Relaxed structures: amorphous Si52B24Y24 oxynitride with 20% N

A learned potential made each cell by melting and quenching, and DFT then relaxed it at 0 K.

A cell of the glass, with its volume free (B9N12O49Si20Y9), relaxed in r2SCAN+rVV10:
99
Lattice="10.8324 0 0 0 10.8324 0 0 0 10.8324" pbc="T T T"
O 2.269 9.18 0.235
O 4.691 9.169 0.204
O 6.75 0.46 0.287
O 7.501 8.74 0.262
O 10.698 0.208 0.366
N 4.446 2.338 0.612
O 8.11 3 0.678
Si 8.477 4.608 0.753
B 3.521 9.152 0.798
N 5.581 6.522 1.026
Si 1.164 0.847 1.052
O 10.059 4.783 1.098
O 2.805 5.044 1.175
O 0.473 7.634 1.191
B 4.173 3.057 1.745
O 0.513 2.154 1.888
Y 5.959 8.575 1.915
O 7.624 5.072 2.106
O 5.165 3.95 2.206
B 2.333 4.38 2.209
Si 5.984 5.408 2.186
O 3.618 9.101 2.264
N 1.959 0.349 2.528
Y 8.861 2.183 2.591
Si 10.506 5.206 2.607
N 2.998 3.1 2.672
Si 10.746 8.008 2.709
N 9.694 9.332 2.755
O 1.225 4.75 2.932
Si 1.695 1.984 3.111
Si 2.423 9.706 3.239
N 10.088 6.612 3.327
O 9.774 3.978 3.491
O 1.303 8.597 3.505
B 9.114 10.206 3.484
O 7.176 2.808 3.819
O 5.883 5.629 3.827
O 8.536 0.417 4.02
O 6.587 8.733 4.007
Y 4.689 3.803 4.464
Y 7.978 4.825 4.542
O 1.137 2.176 4.557
O 4.894 1.332 4.699
B 4.103 0.363 4.751
N 3.254 10.135 4.784
Y 0.486 4.131 5.331
O 2.711 4.522 5.256
Si 7.004 8.623 5.52
Y 7.271 1.617 5.654
O 8.94 3.044 5.725
O 8.493 8.038 5.813
O 9.563 5.584 5.913
O 6.364 3.911 6.161
O 6.921 10.176 6.279
B 2.872 5.257 6.38
Si 3.093 9.549 6.458
O 3.259 7.954 6.592
Si 9.321 6.954 6.702
N 5.909 8.028 6.723
N 4.272 5.512 6.772
O 4.304 2.863 7.031
O 1.713 5.671 7.024
O 1.692 9.984 7.103
Si 9.552 2.817 7.218
O 0.244 3.155 7.208
Si 4.545 7.129 7.231
O 4.386 10.252 7.217
Si 5.262 4.186 7.342
O 10.718 7.486 7.335
O 9.114 1.224 7.354
O 2.243 1.392 7.452
Si 5.868 9.614 7.458
B 1.436 0.345 7.754
O 8.288 6.471 7.936
Si 3.218 2.427 8.201
Si 0.814 6.426 8.229
B 8.257 0.768 8.344
O 6.973 1.246 8.257
O 8.648 3.663 8.307
O 0.45 0.42 8.671
Si 8.92 5.197 8.845
O 10.519 5.386 8.798
O 4.644 7.08 8.843
O 5.62 4.304 8.901
O 2.731 3.742 8.952
O 6.41 9.486 8.959
O 4.092 1.523 9.287
N 8.72 10.677 9.349
N 1.739 6.922 9.534
Si 10.368 10.422 9.709
O 10.767 8.877 9.804
Y 6.603 7.094 9.873
Y 3.469 5.459 10.037
Y 6.359 2.395 10.13
N 8.056 5.43 10.238
Si 7.333 10.108 10.237
B 3.565 1.672 10.589
Si 1.119 8.069 10.603
O 2.267 1.253 10.781

A cell of the glass, with its volume free (B9N12O47Si19Y9), relaxed in r2SCAN+rVV10:
96
Lattice="10.6211 0 0 0 10.6211 0 0 0 10.6211" pbc="T T T"
O 6.812 5.622 0.214
O 6.567 2.876 0.54
O 3.851 10.375 0.501
B 2.491 10.513 0.55
O 4.013 6.03 0.746
Si 6.743 4.394 1.231
O 5.652 8.518 1.298
Si 0.011 9.814 1.419
N 1.72 9.939 1.643
Si 4.841 9.861 1.695
O 2.914 3.959 1.828
Y 7.716 9.455 1.792
O 8.209 4.08 1.917
O 9.209 6.276 1.902
O 10.169 8.368 1.978
O 6.028 0.249 2.128
O 9.582 0.201 2.194
O 1.166 2.191 2.19
Si 4.042 5.183 2.184
N 5.511 4.417 2.358
B 10.081 7.092 2.519
B 8.821 5.126 2.669
B 2.4 9.428 2.794
Si 2.529 2.715 2.884
O 3.79 9.416 2.907
O 3.762 1.718 3.003
O 10.096 4.448 3.248
Y 5.787 2.361 3.325
O 3.39 6.09 3.311
Y 9.828 2.163 3.381
N 0.158 6.676 3.728
O 8.086 8.52 3.81
N 7.996 5.616 3.907
O 1.814 8.855 3.876
O 5.798 7.298 3.986
B 0.059 5.3 4.17
O 2.196 3.422 4.271
Si 7.332 7.159 4.316
O 7.971 3.19 4.399
Y 3.861 7.65 4.655
N 6.912 0.718 4.764
B 7.93 4.51 4.778
Si 0.849 7.834 4.781
B 5.978 10.571 5.201
O 5.424 3.377 5.267
N 9.738 1.235 5.492
N 0.344 4.696 5.526
O 1.927 7.039 5.642
O 10.468 8.697 5.615
O 5.114 9.753 5.722
Y 8.764 9.815 5.745
Si 1.882 3.813 5.796
O 7.413 7.294 6.006
N 8.087 4.707 6.273
Y 7.457 2.282 6.472
O 1.498 2.387 6.528
Si 4.701 4.073 6.545
N 3.11 4.584 6.623
Si 9.777 4.6 6.736
Si 0.033 1.73 6.804
O 5.588 5.458 6.933
Si 7.114 5.973 6.911
O 3.64 8.327 7.035
Si 4.644 9.501 7.341
O 7.469 0.263 7.513
O 5.236 2.847 7.616
N 9.777 3.086 7.569
O 10.038 5.824 7.813
Y 2.19 6.71 7.767
O 4.176 0.332 7.881
O 0.209 0.583 7.99
O 8.867 8.953 8.115
O 5.963 8.91 8.173
O 7.555 6.306 8.456
O 0.867 8.204 8.555
Si 7.425 9.681 8.591
Si 4.527 1.756 8.653
O 7.764 2.512 9.111
Si 9.041 5.993 9.138
Si 9.322 3.054 9.249
O 3.846 6.839 9.249
Si 10.107 8.584 9.206
O 3.392 2.542 9.417
Si 0.314 0.677 9.619
O 5.799 1.32 9.587
O 9.219 4.568 9.854
O 2.136 5.332 9.909
B 6.716 2.246 9.985
O 9.468 7.272 9.988
N 10.406 2.18 10.139
Y 5.805 7.306 10.119
O 1.875 0.599 10.176
B 3.271 6.02 10.2
O 7.379 9.453 10.176
N 10.253 9.886 10.348
Y 1.812 3.237 10.613

A cell of the glass, with its volume free (B9N12O49Si20Y9), relaxed in r2SCAN+rVV10:
99
Lattice="10.6991 0 0 0 10.6991 0 0 0 10.6991" pbc="T T T"
O 10.433 0.631 0.067
O 7.035 0.913 0.079
O 4.348 2.575 0.127
N 6.102 8.493 0.143
B 7.37 5.668 0.247
N 5.956 5.259 0.525
B 7.495 8.121 0.471
B 1.604 8.174 0.463
Si 0.639 1.828 0.601
O 0.327 7.756 0.632
O 8.397 9.282 0.593
N 8.022 6.859 0.684
O 2.72 7.526 0.836
Y 10.068 5.824 0.925
N 4.1 10.289 0.99
Si 7.665 10.668 1.148
O 10.277 2.885 1.363
O 7.726 3.296 1.516
Si 5.252 9.197 1.492
O 1.757 1.69 1.782
B 5.319 5.294 1.858
O 3.961 5.605 2.029
Si 8.876 2.459 2.14
O 6.586 9.963 2.218
O 8.54 0.821 2.29
Y 3.96 1.469 2.254
Si 3.355 7.099 2.256
O 4.655 8.063 2.527
O 0.695 5.263 2.752
O 6.004 4.938 2.968
O 9.842 7.165 3.276
O 2.134 7.319 3.311
Y 1.152 3.227 3.475
O 9.462 2.78 3.644
Si 0.645 6.672 3.636
O 6.295 2.401 3.734
O 4.872 0.02 3.816
O 2.912 2.133 4.086
Y 6.977 0.406 4.301
Si 6.228 3.957 4.291
N 7.732 4.512 4.92
Y 8.176 6.811 4.948
O 2.506 10.402 4.97
Si 8.978 3.456 5.07
Si 4.127 10.428 5.221
O 0.816 1.957 5.303
O 0.641 6.604 5.29
O 5.108 4.13 5.428
O 2.207 4.447 5.377
Si 2.419 1.324 5.495
O 10.299 4.317 5.52
O 8.2 9.576 5.539
O 6.173 7.06 5.565
Si 0.931 5.174 6.01
O 5.042 9.37 5.998
N 4.033 1.168 6.177
N 8.984 2.139 6.189
O 6.373 1.479 6.471
Si 5.247 7.851 6.603
Si 10.667 1.653 6.73
Y 3.931 4.884 6.934
B 5.068 1.553 7.017
O 8.832 6.383 6.998
N 3.707 7.188 6.962
Si 8.891 9.823 6.995
N 10.416 10.654 6.975
O 1.705 0.966 7.13
B 1.106 10.373 7.182
Si 7.765 1.693 7.322
O 1.711 9.217 7.479
N 1.018 5.133 7.691
O 8.053 0.226 7.912
O 0.073 2.802 7.976
B 9.332 7.244 7.96
Y 9.11 4.521 8.138
O 6.08 7.983 8.055
Si 2.758 8.077 8.054
N 9.192 8.595 8.071
O 4.993 1.938 8.351
O 7.72 2.84 8.428
O 2.876 3.36 8.492
B 0.796 6.101 8.832
Si 1.266 3.719 8.864
O 5.389 4.547 8.915
O 10.05 6.546 8.983
O 1.696 7.188 8.95
N 3.824 8.968 9.129
Si 3.703 2.186 9.383
Si 5.216 8.045 9.441
O 2.915 0.785 9.534
O 4.537 6.576 9.713
O 0.808 5.028 9.922
B 5.23 5.431 9.909
Y 10.221 9.382 9.934
O 8.157 4.844 10.136
O 1.32 2.691 10.152
Y 6.575 3 10.325
Si 3.24 10.081 10.268
O 1.715 9.456 10.601

A cell of the glass, with its volume free (B9N12O47Si19Y9), relaxed in r2SCAN+rVV10:
96
Lattice="10.7296 0 0 0 10.7296 0 0 0 10.7296" pbc="T T T"
O 5.661 4.846 0.046
Si 2.616 3.005 0.167
Si 1.084 0.431 0.286
O 10.209 0.45 0.356
O 1.63 4.277 0.35
O 1.742 1.787 0.756
Si 0.14 4.739 0.867
O 8.375 7.3 0.969
O 1.592 9.786 1.11
O 3.839 3.064 1.24
Y 9.928 9.098 1.231
O 3.824 10.559 1.197
O 9.958 3.448 1.262
Si 4.894 4.32 1.312
Si 4.188 7.087 1.265
O 7.925 10.083 1.293
B 2.968 9.591 1.402
O 8.058 2.087 1.611
O 5.755 7.435 1.708
O 3.334 8.312 1.934
B 9.235 2.522 1.999
N 3.933 5.567 2.001
Y 5.18 1.273 2.052
Si 7.336 7.029 2.195
O 0.301 5.431 2.375
O 5.793 3.587 2.468
Si 7.409 9.947 2.803
O 0.503 7.914 2.876
N 7.438 5.653 3.123
O 5.832 10.137 3.09
N 10.49 10.188 3.135
O 7.587 8.337 3.244
O 9.802 2.19 3.31
Si 3.399 5.088 3.577
Si 0.775 6.442 3.6
O 2.661 3.657 3.652
Si 6.364 4.508 3.716
B 0.43 9.092 3.665
O 8.083 0.252 3.845
N 3.719 1.422 3.938
Si 9.658 0.647 3.986
O 2.365 6.289 3.972
Y 5.271 8.277 4.213
B 2.78 2.444 4.365
Y 9.297 4.262 4.381
B 3.754 0.219 4.515
N 4.85 5.042 4.516
O 7.241 3.457 4.591
N 10.583 6.073 4.934
O 3.831 9.753 4.929
O 0.873 8.926 4.963
O 2.011 2.268 5.454
N 10.006 0.403 5.636
B 4.875 4.743 5.96
N 6.236 7.327 5.983
Si 10.446 9.479 5.969
O 8.283 5.879 6.09
O 9.35 8.298 6.145
B 6.893 6.055 6.187
Si 9.687 6.701 6.171
O 9.484 3.303 6.305
O 6.484 0.744 6.562
N 6.154 4.902 6.617
O 3.817 4.303 6.715
Y 7.311 2.709 6.756
B 10.681 0.649 6.902
Y 2.21 2.979 7.413
N 0.327 10.056 7.407
Si 5.697 7.663 7.543
O 0.212 1.795 7.564
B 9.95 2.934 7.623
O 5.401 9.206 7.654
O 10.191 6.473 7.769
O 4.19 6.943 7.916
Si 6.058 10.669 7.883
O 0.309 3.998 8.108
O 4.693 0.657 8.512
O 8.88 2.626 8.51
O 5.995 2.905 8.54
Y 5.138 4.874 8.684
O 1.96 5.859 8.73
O 6.667 6.941 8.665
O 2.106 8.445 8.73
Si 0.345 5.466 8.799
Si 0.853 9.469 8.871
O 7.285 10.557 8.936
Si 2.957 7.137 8.973
Si 4.938 1.979 9.395
N 3.458 2.907 9.429
O 1.529 0.076 9.512
Y 8.686 7.178 9.551
O 10.376 8.727 9.723
Y 8.14 1.271 10.266
N 10.286 5.649 10.274
O 3.731 7.039 10.417
O 5.806 1.643 10.728

A cell of the glass, with its volume free (B9N12O49Si20Y9), relaxed in r2SCAN+rVV10:
99
Lattice="10.7189 0 0 0 10.7189 0 0 0 10.7189" pbc="T T T"
O 1.321 6.501 0.136
N 0.252 0.639 0.409
Si 7.137 0.647 0.406
O 3.11 8.294 0.359
Si 6.635 3.633 0.696
O 8.255 4.168 0.761
N 9.371 6.408 0.921
Y 5.423 8.846 0.929
O 3.138 0.933 1.091
Si 2.443 6.987 1.166
O 7.325 9.97 1.216
N 6.579 1.973 1.32
B 8.689 5.312 1.445
O 3.57 5.846 1.417
Y 3.536 3.165 1.527
N 5.5 4.475 1.561
B 5.027 5.792 1.702
O 10.404 9.131 1.877
Si 0.114 10.665 1.905
B 2.913 0.042 2.109
N 5.678 7.01 2.177
O 1.861 7.561 2.542
O 3.972 9.97 2.515
Y 8.876 7.928 2.602
O 1.629 10.648 2.697
O 8.332 5.46 2.785
O 9.718 0.728 2.869
Si 6.412 1.921 3.031
O 2.11 3.104 3.065
O 0.737 5.299 3.198
N 4.793 1.933 3.474
O 7.372 3.116 3.588
O 7.061 0.502 3.668
Si 1.236 6.719 3.792
Si 0.989 3.845 3.889
Si 5.971 7.008 3.899
Si 7.556 4.657 3.978
Si 8.664 0.327 4.067
O 10.353 3.045 4.154
O 6.165 5.411 4.339
O 7.449 7.601 4.309
O 10.646 7.482 4.366
O 9.11 9.561 4.483
Y 4.61 10.238 4.58
N 4.809 7.958 4.673
N 2.591 6.605 4.874
B 3.431 7.847 4.906
Si 4.465 2.586 4.973
O 3.976 4.128 5.073
O 2.739 9.062 5.146
Y 0.604 9.666 5.067
O 8.569 4.88 5.232
O 8.868 1.302 5.35
O 1.474 4.257 5.45
Si 10.202 2.201 5.56
Si 2.841 5.114 5.627
N 0.808 1.158 5.725
N 3.495 1.411 5.845
O 5.886 2.545 5.813
Y 8.892 7.208 6.107
B 2.005 1.534 6.317
B 8.8 4.33 6.552
O 9.956 3.361 6.708
B 6.321 3.332 6.829
O 10.603 8.663 6.957
O 7.653 3.45 7.079
B 3.62 1.628 7.312
O 2.992 5.288 7.268
O 5.266 6.923 7.371
O 8.969 5.394 7.46
O 5.572 9.645 7.526
O 5.391 3.989 7.594
O 7.663 8.068 7.562
N 2.293 1.951 7.701
O 4.678 1.343 8.129
Si 6.173 8.137 8.059
Si 4.065 6.198 8.16
Si 10.579 8.941 8.548
Y 1.351 3.875 8.562
O 3.05 7.384 8.621
Si 5.109 10.63 8.721
O 9.738 10.274 8.902
B 5.518 4.255 8.962
O 10.49 2.171 9.101
Y 8.706 3.712 9.104
O 1.379 9.341 9.135
O 10.184 7.605 9.342
O 3.692 10.034 9.334
O 4.582 5.246 9.361
Si 2.797 8.672 9.507
O 10.488 4.955 9.609
O 5.786 8.152 9.63
N 6.477 3.628 9.741
Si 9.897 0.861 9.885
Y 2.067 1.099 9.927
O 5.998 0.194 10.014
O 8.36 1.284 10.239
O 2.442 3.188 10.264
Si 10.457 6.383 10.387

A cell of the glass, with its volume free (B9N12O47Si19Y9), relaxed in r2SCAN+rVV10:
96
Lattice="10.6875 0 0 0 10.6875 0 0 0 10.6875" pbc="T T T"
N 3.944 3.875 0.059
O 5.541 10.457 0.11
Si 6.092 6.298 0.192
O 1.167 4.489 0.307
N 0.42 0.556 0.428
Si 10.571 7.765 0.361
B 0.23 9.881 0.385
O 9.707 3.102 0.602
O 2.979 6.347 0.608
O 3.625 8.79 0.65
O 6.086 4.758 0.777
O 3.18 0.753 0.875
O 9.771 9.174 0.874
O 7.507 1.315 1.091
B 4.882 4.155 1.126
Si 4.266 10.263 1.105
Si 0.337 3.627 1.396
Si 1.642 0.954 1.528
O 5.462 7.187 1.469
Si 3.786 7.409 1.529
O 0.256 7.012 1.709
O 1.431 2.542 1.918
Y 8.258 3.3 2.361
O 4.62 3.951 2.438
O 4.777 10.117 2.634
N 10.38 4.449 2.736
O 1.761 0.133 2.921
Y 8.172 0.057 2.992
Si 10.649 6.089 2.963
N 3.527 7.298 3.143
O 9.677 1.585 3.261
O 7.4 5.021 3.288
O 1.451 6.072 3.693
B 2.813 6.263 3.729
Y 5.657 7.949 3.73
O 7.223 1.842 3.869
Si 4.278 3.811 4.025
O 9.63 6.818 4.002
O 3.231 2.611 4.25
Y 3.38 0.385 4.255
O 3.395 5.162 4.418
B 10.174 1.254 4.51
O 6.979 9.61 4.526
Y 1.234 3.977 4.693
Si 6.868 4.99 4.789
O 9.779 10.575 4.854
N 5.676 3.695 4.973
O 6.161 6.411 5.2
Si 6.463 2.187 5.275
B 10.081 6.811 5.322
N 4.493 9.199 5.29
N 0.194 2.084 5.375
O 5.474 0.892 5.527
O 2.04 8.157 5.655
Si 5.94 9.978 5.818
O 8.034 4.654 5.879
O 10.645 5.669 5.855
N 10.266 8.058 6.023
Si 9.993 9.712 6.256
Si 3.486 8.456 6.379
O 2.355 0.865 6.497
B 0.972 7.879 6.539
O 7.419 2.296 6.587
Si 1.08 2.015 6.801
N 1.817 3.574 6.912
O 0.72 9.982 7.051
B 2.005 10.388 7.13
Si 7.797 3.77 7.284
O 4.019 7.237 7.256
N 6.365 9.448 7.322
O 8.956 10.294 7.353
Y 6.098 6.453 7.528
O 2.978 9.53 7.623
B 2.92 3.378 7.706
O 1.227 7.352 7.742
O 6.522 4.416 8.002
O 8.236 6.589 7.957
Y 0.115 5.397 8.107
O 0.515 1.624 8.237
O 9.155 3.631 8.182
Si 7.637 9.906 8.255
N 3.891 2.936 8.431
O 2.312 5.486 9.029
Y 2.92 7.63 9.172
O 7.544 0.607 9.251
Si 8.53 7.224 9.39
O 8.105 8.809 9.351
Y 9.641 1.731 9.583
O 5.164 6.678 9.618
B 4.5 3.015 9.676
N 10.082 6.808 9.823
O 5.642 2.302 10.088
Si 6.518 1.032 10.504
Si 2.635 4.913 10.489
O 1.089 8.826 10.558
O 7.62 6.668 10.659
